Crystal record: Ni7Al2 (P-3m1)

Ni7Al2 was derived from Fe7Al2 (P-3m1; itself a constructed crystal) by replacing Fe by Ni.

The geometry is from PBEsol (VASP, 500 eV cutoff) under symmetry constraints. Values from the machine-learned potential PET-OMat-S follow a separate relaxation.

Computing times, on virtual CPUs of a shared Intel Xeon server
Method | k-points | One run
PBEsol (VASP) | 10×10×5 | not given
PET-OMat-S | n/a | under 1 s on 1 CPU
PBEsol+DMFT (w2dynamics) | 12×12×6 | 12 min on 16 CPUs
One run is the wall time to compute the 9-atom cell from scratch, at fixed geometry with those k-points, plus any analysis of its bands, orbitals and charges, which differs between methods. DMFT's k-points and times are for primitive cells, which can have fewer atoms, and one run covers its bands and all the iterations of its loop.

A machine-learned potential finds that this structure, once disturbed, distorts and gains at least 40 meV per atom. The properties listed below are for a state with no moment on Ni. The density of states is a broadened average over interpolated bands, and can be 20% or more from the value at the Fermi level itself.

The crystal is trigonal (P-3m1). Its primitive cell in extended XYZ format, in Å:
9
Lattice="3.9492 0 0 -1.9746 3.4201 0 0 0 7.2625" pbc="T T T"
Al 0 2.28 5.666
Al 1.975 1.14 1.596
Ni 0 0 0
Ni 0 0 2.432
Ni 0 0 4.83
Ni 0 2.28 0.809
Ni 1.975 1.14 6.453
Ni 0 2.28 3.268
Ni 1.975 1.14 3.995

At 0 K, PET-OMat-S finds almost no stiffness against one strain.

Property | Method and value
Formation energy (eV/atom) | PBEsol gives −0.332, PET-OMat-S gives −0.317
Volume per atom (Å³) | PBEsol gives 10.90, PET-OMat-S gives 11.24
Density of states at E_F (states/eV per atom) | PBEsol gives 0.88

It has no band gap in PBEsol, and the states at the Fermi level are mainly Ni d. The force field EAM disagrees on the volume per atom, giving 12.20 Å³. Dynamical mean-field theory (PBEsol+DMFT in w2dynamics; U = 8.5 eV and J = 0.93 eV on Ni d) describes the paramagnet at 600 K. Such results depend on U and J. The paramagnet is a Fermi liquid. It has a mass enhancement of 1.7 and no large unscreened d moment.